Relaxed structures: P63/mmc MoS2(0001) on Pnma LaGaO3(110)

6 cells of MoS2(0001) on 1 of LaGaO3(110), with [1-100] along [001]; the film is strained by +0.2% and −0.1% in the plane and +0.5% along its normal. The learned potential PET-MAD placed the film on the substrate, for up to three pairs of terminations. DFT then relaxed up to 6 Å on each side of the interface, with the rest of the substrate held and the rest of the film rigid, and the same atoms of each slab alone.

The interface (18 Ga, 18 La, 24 Mo, 54 O and 48 S atoms), relaxed in r2SCAN+rVV10:
162
Lattice="5.5103 0 0 0 9.5152 0 0 0 57.6" pbc="T T F"
O 5.102 1.419 6.644
La 2.829 1.563 6.744
O 1.742 3.719 6.771
O 1.872 9.005 6.857
Ga 0.242 0.059 7.707
Ga 2.757 4.683 7.891
O 4.142 5.788 8.319
O 3.316 3.125 8.837
La 0.157 3.271 8.776
La 2.728 7.884 8.756
O 3.957 0.415 8.854
O 1.26 1.199 8.877
O 0.288 8.027 8.873
O 1.483 5.425 9.072
Ga 5.452 6.349 9.825
Ga 2.823 1.587 9.973
O 4.006 7.24 10.789
O 5.127 4.717 10.924
La 5.478 9.436 10.946
O 1.574 2.729 11.028
O 2.393 0.014 11.09
O 4.303 2.026 11.145
La 2.724 4.856 11.193
O 1.244 6.99 11.287
Ga 0 3.183 12.157
Ga 2.755 7.941 12.157
O 4.277 8.883 12.993
La 2.784 1.526 13.179
O 1.233 4.294 13.232
O 3.137 6.325 13.238
O 0.382 1.625 13.319
O 3.988 3.656 13.324
La 0.028 6.424 13.378
O 1.522 8.583 13.564
Ga 0 0.01 14.399
Ga 2.755 4.767 14.399
O 3.988 0.952 15.235
La 5.482 3.11 15.421
O 1.522 5.878 15.475
O 5.129 7.91 15.48
O 2.374 3.209 15.561
O 4.277 5.24 15.566
La 2.727 8.009 15.62
O 1.233 0.652 15.806
Ga 2.755 1.594 16.641
Ga 0 6.352 16.641
O 4.277 2.536 17.477
La 2.784 4.695 17.663
O 1.233 7.463 17.717
O 3.137 9.494 17.722
O 0.382 4.794 17.803
O 3.988 6.825 17.808
La 0.028 0.078 17.862
O 1.522 2.236 18.048
Ga 0 3.178 18.884
Ga 2.755 7.936 18.884
O 3.988 4.12 19.719
La 5.482 6.279 19.905
O 5.129 1.563 19.964
O 2.374 6.378 20.045
O 1.522 9.047 19.959
La 2.727 1.662 20.104
O 4.277 8.409 20.051
O 1.233 3.821 20.29
Ga 2.758 4.772 21.124
Ga 5.497 0.013 21.158
O 4.268 5.714 21.998
La 2.778 7.855 22.099
O 1.199 1.167 22.162
O 3.112 3.179 22.197
O 3.927 0.457 22.256
La 0.024 3.275 22.325
O 0.382 7.988 22.374
O 1.513 5.467 22.509
Ga 2.687 1.605 23.316
Ga 0.054 6.351 23.46
O 4.028 7.269 24.229
O 2.212 0.042 24.434
O 4.249 1.988 24.384
O 1.548 2.788 24.448
O 5.214 4.673 24.404
La 2.783 4.822 24.542
La 5.368 9.441 24.528
O 1.362 6.903 24.987
Ga 2.749 8.005 25.4
Ga 5.291 3.103 25.55
O 3.695 3.671 26.442
O 3.754 8.968 26.529
La 2.692 1.603 26.578
O 0.394 1.66 26.554
S 4.523 1.566 29.293
S 1.767 3.167 29.292
S 4.537 4.749 29.284
S 1.779 6.323 29.279
S 4.538 7.896 29.284
S 1.765 9.484 29.288
Mo 2.687 1.566 30.846
Mo 5.439 3.157 30.84
Mo 2.704 4.743 30.839
Mo 2.703 7.905 30.837
Mo 5.439 9.49 30.839
Mo 5.454 6.324 30.851
S 4.523 1.565 32.398
S 1.771 3.156 32.394
S 4.531 4.737 32.403
S 1.785 6.325 32.397
S 4.53 7.91 32.402
S 1.77 9.491 32.392
S 2.7 1.565 35.506
S 5.456 3.151 35.506
S 2.7 4.736 35.506
S 5.456 6.322 35.506
S 2.7 7.908 35.506
S 5.456 9.494 35.506
Mo 4.538 1.565 37.062
Mo 1.783 3.151 37.062
Mo 4.538 4.737 37.062
Mo 1.783 6.322 37.062
Mo 4.538 7.908 37.062
Mo 1.783 9.494 37.062
S 2.702 1.565 38.618
S 5.457 3.151 38.618
S 2.702 4.737 38.618
S 5.457 6.322 38.618
S 2.702 7.908 38.618
S 5.457 9.494 38.618
S 4.539 1.565 41.737
S 1.784 3.151 41.737
S 4.539 4.737 41.737
S 1.784 6.323 41.737
S 4.539 7.909 41.737
S 1.784 9.495 41.737
Mo 2.702 1.564 43.292
Mo 5.457 3.15 43.292
Mo 2.702 4.736 43.292
Mo 5.457 6.322 43.292
Mo 2.702 7.908 43.292
Mo 5.457 9.493 43.292
S 4.538 1.564 44.848
S 1.783 3.15 44.848
S 4.538 4.736 44.848
S 1.783 6.321 44.848
S 4.538 7.907 44.848
S 1.783 9.493 44.848
S 2.701 1.564 47.899
S 5.456 3.15 47.899
S 2.701 4.736 47.899
S 5.456 6.322 47.899
S 2.701 7.908 47.899
S 5.456 9.494 47.899
Mo 4.538 1.563 49.454
Mo 1.783 3.149 49.454
Mo 4.538 4.735 49.454
Mo 1.783 6.321 49.454
Mo 4.538 7.906 49.454
Mo 1.783 9.492 49.454
S 2.701 1.564 51.009
S 5.456 3.15 51.009
S 2.701 4.736 51.009
S 5.456 6.322 51.009
S 2.701 7.907 51.009
S 5.456 9.493 51.009

The strained slab of P63/mmc MoS2(0001) alone (24 Mo and 48 S atoms), relaxed in r2SCAN+rVV10:
72
Lattice="5.5103 0 0 0 9.5152 0 0 0 35.84" pbc="T T F"
S 4.539 1.562 7.09
S 1.783 3.148 7.09
S 4.539 4.734 7.09
S 1.783 6.319 7.09
S 4.539 7.905 7.09
S 1.783 9.491 7.09
Mo 2.702 1.561 8.645
Mo 5.457 3.147 8.645
Mo 2.702 4.733 8.644
Mo 5.457 6.319 8.645
Mo 2.702 7.905 8.644
Mo 5.457 9.491 8.645
S 4.538 1.562 10.2
S 1.784 3.148 10.199
S 4.539 4.734 10.2
S 1.785 6.32 10.199
S 4.538 7.905 10.2
S 1.783 9.491 10.198
S 2.701 1.562 13.248
S 5.457 3.147 13.248
S 2.701 4.733 13.248
S 5.457 6.319 13.248
S 2.701 7.905 13.248
S 5.457 9.491 13.248
Mo 4.539 1.562 14.803
Mo 1.784 3.148 14.803
Mo 4.539 4.734 14.803
Mo 1.784 6.319 14.803
Mo 4.539 7.905 14.803
Mo 1.784 9.491 14.803
S 2.702 1.562 16.36
S 5.458 3.148 16.36
S 2.702 4.734 16.36
S 5.458 6.319 16.36
S 2.702 7.905 16.36
S 5.458 9.491 16.36
S 4.54 1.562 19.478
S 1.785 3.148 19.478
S 4.54 4.734 19.478
S 1.785 6.32 19.478
S 4.54 7.906 19.478
S 1.785 9.492 19.478
Mo 2.703 1.561 21.034
Mo 5.458 3.147 21.034
Mo 2.703 4.733 21.034
Mo 5.458 6.319 21.034
Mo 2.703 7.905 21.034
Mo 5.458 9.491 21.034
S 4.539 1.561 22.589
S 1.784 3.147 22.589
S 4.539 4.732 22.589
S 1.784 6.318 22.589
S 4.539 7.904 22.589
S 1.784 9.49 22.589
S 2.702 1.561 25.64
S 5.457 3.147 25.64
S 2.702 4.733 25.64
S 5.457 6.319 25.64
S 2.702 7.905 25.64
S 5.457 9.491 25.64
Mo 4.539 1.56 27.195
Mo 1.784 3.146 27.195
Mo 4.539 4.732 27.195
Mo 1.784 6.318 27.195
Mo 4.539 7.903 27.195
Mo 1.784 9.489 27.195
S 2.702 1.561 28.75
S 5.457 3.147 28.75
S 2.702 4.733 28.75
S 5.457 6.319 28.75
S 2.702 7.904 28.75
S 5.457 9.49 28.75

The interface (18 Ga, 18 La, 24 Mo, 54 O and 48 S atoms), relaxed in r2SCAN+rVV10:
162
Lattice="5.5103 0 0 0 9.5152 0 0 0 60.48" pbc="T T F"
O 5.397 8.693 7.805
La 0.134 6.468 8.172
O 2.514 6.509 8.379
O 0.97 4.206 8.51
Ga 0.012 0.022 9.346
Ga 2.568 4.84 9.335
O 4.361 5.676 10.048
O 1.175 1.106 10.266
O 3.152 3.285 10.321
La 2.814 7.848 10.343
O 4.014 0.464 10.363
La 0.051 3.336 10.426
O 0.387 7.913 10.372
O 1.58 5.501 10.828
Ga 2.762 1.634 11.308
Ga 0.005 6.353 11.543
O 3.995 7.277 12.329
La 5.508 0.012 12.536
O 1.499 2.657 12.522
O 2.408 0.038 12.577
O 4.237 2.099 12.63
O 5.149 4.754 12.604
La 2.75 4.775 12.74
O 1.208 7.063 12.917
Ga 0 3.183 13.711
Ga 2.755 7.941 13.711
O 4.277 8.883 14.546
La 2.784 1.526 14.732
O 1.233 4.294 14.786
O 3.137 6.325 14.791
O 0.382 1.625 14.872
O 3.988 3.656 14.878
La 0.028 6.424 14.931
O 1.522 8.583 15.117
Ga 0 0.01 15.953
Ga 2.755 4.767 15.953
O 3.988 0.952 16.788
La 5.482 3.11 16.974
O 1.522 5.878 17.028
O 5.129 7.91 17.033
O 2.374 3.209 17.115
O 4.277 5.24 17.12
La 2.727 8.009 17.173
O 1.233 0.652 17.359
Ga 2.755 1.594 18.195
Ga 0 6.352 18.195
O 4.277 2.536 19.031
La 2.784 4.695 19.217
O 1.233 7.463 19.27
O 3.137 9.494 19.276
La 0.028 0.078 19.416
O 0.382 4.794 19.357
O 3.988 6.825 19.362
O 1.522 2.236 19.601
Ga 0 3.178 20.437
Ga 2.755 7.936 20.437
O 3.988 4.12 21.273
O 5.129 1.563 21.518
La 5.482 6.279 21.459
O 1.522 9.047 21.512
O 2.374 6.378 21.599
O 4.277 8.409 21.604
La 2.727 1.662 21.658
O 1.233 3.821 21.844
Ga 0.006 0.012 22.693
Ga 2.762 4.755 22.683
O 4.318 5.641 23.466
O 1.286 1.093 23.747
La 2.765 7.915 23.653
O 3.12 3.148 23.811
O 0.372 7.951 23.8
O 4.03 0.533 23.891
La 0.003 3.192 23.853
O 1.53 5.427 24.093
Ga 5.506 6.352 24.859
Ga 2.752 1.555 25.063
O 3.935 7.202 25.567
O 1.478 2.709 25.976
O 5.101 4.783 26.013
La 5.471 9.393 25.968
La 2.684 4.839 26.095
O 2.361 9.425 26.057
O 4.308 2.099 26.171
O 1.16 7.04 26.372
Ga 0.003 3.18 27.019
Ga 2.936 7.867 27.048
O 4.517 8.534 27.867
O 3.028 6.2 28.023
La 5.409 6.294 28.279
O 0.393 4.039 28.509
S 4.261 1.242 30.972
S 1.506 2.818 30.978
S 4.241 4.407 30.993
S 1.499 5.995 31.011
S 4.248 7.588 31.008
S 1.5 9.166 30.976
Mo 2.424 1.24 32.536
Mo 5.181 2.825 32.533
Mo 2.414 4.4 32.547
Mo 5.178 9.175 32.539
Mo 5.164 5.993 32.56
Mo 2.414 7.587 32.55
S 4.258 1.244 34.09
S 1.499 2.816 34.097
S 4.252 4.4 34.102
S 1.498 5.994 34.104
S 4.254 7.591 34.103
S 1.5 9.176 34.096
S 2.454 1.285 37.202
S 5.209 2.871 37.202
S 2.454 4.457 37.202
S 5.209 6.043 37.202
S 2.454 7.628 37.202
S 5.209 9.214 37.202
Mo 4.292 1.285 38.757
Mo 1.536 2.871 38.757
Mo 4.292 4.457 38.757
Mo 1.536 6.043 38.757
Mo 4.292 7.629 38.757
Mo 1.536 9.214 38.757
S 2.455 1.285 40.314
S 5.211 2.871 40.314
S 2.455 4.457 40.314
S 5.211 6.043 40.314
S 2.455 7.629 40.314
S 5.211 9.214 40.314
S 4.293 1.286 43.432
S 1.538 2.872 43.432
S 4.293 4.457 43.432
S 1.538 6.043 43.432
S 4.293 7.629 43.432
S 1.538 9.215 43.432
Mo 2.455 1.284 44.987
Mo 5.211 2.87 44.987
Mo 2.455 4.456 44.987
Mo 5.211 6.042 44.987
Mo 2.455 7.628 44.987
Mo 5.211 9.214 44.987
S 4.292 1.284 46.543
S 1.537 2.87 46.543
S 4.292 4.456 46.543
S 1.537 6.042 46.543
S 4.292 7.628 46.543
S 1.537 9.213 46.543
S 2.455 1.285 49.594
S 5.21 2.871 49.594
S 2.455 4.457 49.594
S 5.21 6.042 49.594
S 2.455 7.628 49.594
S 5.21 9.214 49.594
Mo 4.292 1.283 51.149
Mo 1.537 2.869 51.149
Mo 4.292 4.455 51.149
Mo 1.537 6.041 51.149
Mo 4.292 7.627 51.149
Mo 1.537 9.213 51.149
S 2.455 1.284 52.704
S 5.21 2.87 52.704
S 2.455 4.456 52.704
S 5.21 6.042 52.704
S 2.455 7.628 52.704
S 5.21 9.214 52.704

The interface (18 Ga, 18 La, 24 Mo, 54 O and 48 S atoms), relaxed in r2SCAN+rVV10:
162
Lattice="5.5103 0 0 0 9.5152 0 0 0 57.6" pbc="T T F"
O 2.406 6.041 6.603
La 0.14 6.249 6.734
O 4.608 8.413 6.678
O 4.757 4.139 6.865
Ga 3.097 4.709 7.658
Ga 5.481 9.45 7.855
O 1.237 1.104 8.497
La 2.917 7.907 8.683
O 4.123 5.893 8.755
La 0.02 3.222 8.904
O 3.028 3.272 8.872
O 0.554 7.936 8.872
O 4.084 0.525 8.955
O 1.294 5.295 8.962
Ga 2.732 1.595 9.807
Ga 0.038 6.351 10
O 4.102 7.419 10.814
O 2.372 0.034 11.024
La 5.49 0.003 11.03
O 1.475 2.617 10.974
O 4.228 2.115 11.091
O 5.122 4.748 11.055
La 2.717 4.785 11.064
O 1.328 6.92 11.321
Ga 0 3.183 12.156
Ga 2.755 7.941 12.156
O 4.277 8.883 12.992
La 2.784 1.526 13.177
O 1.233 4.294 13.231
O 3.137 6.325 13.236
O 0.382 1.625 13.317
O 3.988 3.656 13.323
La 0.028 6.424 13.376
O 1.522 8.583 13.562
Ga 0 0.01 14.398
Ga 2.755 4.767 14.398
O 3.988 0.952 15.234
La 5.482 3.11 15.42
O 1.522 5.878 15.473
O 5.129 7.91 15.478
O 2.374 3.209 15.56
O 4.277 5.24 15.565
La 2.727 8.009 15.619
O 1.233 0.652 15.804
Ga 2.755 1.594 16.64
Ga 0 6.352 16.64
O 4.277 2.536 17.476
La 2.784 4.695 17.662
O 1.233 7.463 17.715
O 3.137 9.494 17.721
O 0.382 4.794 17.802
O 3.988 6.825 17.807
La 0.028 0.078 17.861
O 1.522 2.236 18.047
Ga 0 3.178 18.882
Ga 2.755 7.936 18.882
O 3.988 4.12 19.718
La 5.482 6.279 19.904
O 5.129 1.563 19.963
O 2.374 6.378 20.044
O 4.277 8.409 20.049
O 1.522 9.047 19.957
La 2.727 1.662 20.103
O 1.233 3.821 20.289
Ga 2.728 4.778 21.135
Ga 0.017 9.51 21.12
O 4.163 5.792 21.977
O 1.293 1.069 22.185
La 0.007 3.18 22.248
La 2.796 7.933 22.206
O 0.392 7.952 22.226
O 4.055 0.579 22.315
O 3.131 3.159 22.268
O 1.386 5.279 22.465
Ga 5.466 6.356 23.287
Ga 2.776 1.59 23.471
O 1.412 2.65 24.333
O 4.204 7.439 24.318
O 4.956 4.757 24.397
O 2.471 9.426 24.394
La 5.503 9.491 24.392
O 1.381 6.798 24.512
La 2.604 4.79 24.579
O 4.257 2.081 24.798
Ga 0.017 3.246 25.427
Ga 2.45 7.957 25.581
O 0.821 8.544 26.423
O 0.889 4.272 26.609
La 5.398 6.44 26.6
O 3.108 6.571 26.609
S 1.713 0.088 29.324
S 4.464 1.665 29.32
S 1.714 3.236 29.328
S 4.45 4.825 29.331
S 1.697 6.422 29.335
S 4.455 8.021 29.333
Mo 5.389 0.083 30.88
Mo 2.629 1.664 30.892
Mo 5.389 3.246 30.879
Mo 2.614 4.83 30.882
Mo 5.373 6.423 30.889
Mo 2.616 8.012 30.881
S 1.706 0.077 32.444
S 4.47 1.665 32.438
S 1.705 3.25 32.445
S 4.456 4.832 32.436
S 1.699 6.422 32.44
S 4.457 8.013 32.436
S 5.39 0.09 35.549
S 2.635 1.676 35.549
S 5.39 3.262 35.549
S 2.635 4.848 35.549
S 5.39 6.434 35.549
S 2.635 8.02 35.549
Mo 1.717 0.09 37.105
Mo 4.472 1.676 37.105
Mo 1.717 3.262 37.105
Mo 4.472 4.848 37.105
Mo 1.717 6.434 37.105
Mo 4.472 8.02 37.105
S 5.391 0.09 38.661
S 2.636 1.676 38.661
S 5.391 3.262 38.661
S 2.636 4.848 38.661
S 5.391 6.434 38.661
S 2.636 8.02 38.661
S 1.718 0.091 41.78
S 4.473 1.677 41.78
S 1.718 3.263 41.78
S 4.473 4.849 41.78
S 1.718 6.435 41.78
S 4.473 8.02 41.78
Mo 5.391 0.09 43.335
Mo 2.636 1.676 43.335
Mo 5.391 3.261 43.335
Mo 2.636 4.847 43.335
Mo 5.391 6.433 43.335
Mo 2.636 8.019 43.335
S 1.717 0.09 44.891
S 4.473 1.675 44.891
S 1.717 3.261 44.891
S 4.473 4.847 44.891
S 1.717 6.433 44.891
S 4.473 8.019 44.891
S 5.391 0.09 47.942
S 2.635 1.676 47.942
S 5.391 3.262 47.942
S 2.635 4.848 47.942
S 5.391 6.434 47.942
S 2.635 8.02 47.942
Mo 1.717 0.089 49.497
Mo 4.473 1.675 49.497
Mo 1.717 3.26 49.497
Mo 4.473 4.846 49.497
Mo 1.717 6.432 49.497
Mo 4.473 8.018 49.497
S 5.391 0.09 51.052
S 2.636 1.675 51.052
S 5.391 3.261 51.052
S 2.636 4.847 51.052
S 5.391 6.433 51.052
S 2.636 8.019 51.052
